Relaxed structures: Im-3m Ta(110) on I4/mmm OsAl2(001)

4 cells of Ta(110) on 3 of OsAl2(001), with [001] along [010]; the film is strained by +1.4% and −4.4% in the plane and +2.2% along its normal. The learned potential PET-MAD placed the film on the substrate, for up to three pairs of terminations. DFT then relaxed up to 6 Å on each side of the interface, with the rest of the substrate held and the rest of the film rigid, and the same atoms of each slab alone.

The interface (Al36Os18Ta20), relaxed in r2SCAN+rVV10:
74
Lattice="3.1491 0 0 0 9.4473 0 0 0 48" pbc="T T F"
Al 0.006 0.002 6.537
Al 0.006 3.151 6.537
Al 0.006 6.3 6.537
Os 1.58 1.575 7.852
Os 1.58 4.724 7.852
Os 1.58 7.873 7.852
Al 0.004 0.001 9.173
Al 0.004 3.15 9.173
Al 0.004 6.299 9.173
Al 1.576 1.575 10.652
Al 1.576 4.725 10.652
Al 1.576 7.874 10.652
Os 0 0 11.957
Os 0 3.149 11.957
Os 0 6.298 11.957
Al 1.575 1.575 13.294
Al 1.575 4.724 13.294
Al 1.575 7.873 13.294
Al 0 0 14.763
Al 0 3.149 14.763
Al 0 6.298 14.763
Os 1.575 1.575 16.1
Os 1.575 4.724 16.1
Os 1.575 7.873 16.1
Al 0 0 17.437
Al 0 3.149 17.437
Al 0 6.298 17.437
Al 1.575 1.575 18.905
Al 1.575 4.724 18.905
Al 1.575 7.873 18.905
Os 0 0 20.242
Os 0 3.149 20.242
Os 0 6.298 20.242
Al 1.575 1.575 21.579
Al 1.575 4.724 21.579
Al 1.575 7.873 21.579
Al 0 0 23.047
Al 0 3.149 23.047
Al 0 6.298 23.047
Os 1.575 1.575 24.384
Os 1.575 4.724 24.384
Os 1.575 7.873 24.384
Al 0 0.024 25.733
Al 0 3.125 25.733
Al 0 6.298 25.72
Al 1.575 4.686 27.163
Al 1.575 7.911 27.163
Al 1.575 1.575 27.292
Os 0 6.298 28.345
Os 0 3.17 28.563
Os 0 9.427 28.563
Al 1.575 4.945 29.818
Al 1.575 7.651 29.817
Al 1.574 1.575 29.966
Ta 0 6.3 31.859
Ta 3.148 1.577 32.222
Ta 1.574 3.839 32.208
Ta 1.574 8.762 32.206
Ta 1.574 6.3 34.395
Ta 1.574 1.576 34.515
Ta 3.149 3.949 34.499
Ta 3.149 8.651 34.499
Ta 3.149 1.576 36.857
Ta 1.574 3.938 36.857
Ta 3.149 6.3 36.857
Ta 1.574 8.662 36.857
Ta 1.573 1.578 39.256
Ta 3.148 3.94 39.256
Ta 1.573 6.302 39.256
Ta 3.148 8.663 39.256
Ta 3.144 1.575 41.519
Ta 1.569 3.937 41.519
Ta 3.144 6.299 41.519
Ta 1.569 8.66 41.519

The strained slab of Im-3m Ta(110) alone (Ta20), relaxed in r2SCAN+rVV10:
20
Lattice="3.1491 0 0 0 9.4473 0 0 0 22.4" pbc="T T F"
Ta 3.148 1.578 6.525
Ta 1.574 3.94 6.525
Ta 3.148 6.301 6.525
Ta 1.574 8.663 6.525
Ta 1.573 1.577 8.821
Ta 3.148 3.938 8.821
Ta 1.573 6.3 8.821
Ta 3.148 8.662 8.821
Ta 3.149 1.577 11.198
Ta 1.574 3.938 11.198
Ta 3.149 6.3 11.198
Ta 1.574 8.662 11.198
Ta 1.573 1.579 13.597
Ta 3.148 3.94 13.597
Ta 1.573 6.302 13.597
Ta 3.148 8.664 13.597
Ta 3.144 1.576 15.86
Ta 1.569 3.937 15.86
Ta 3.144 6.299 15.86
Ta 1.569 8.661 15.86
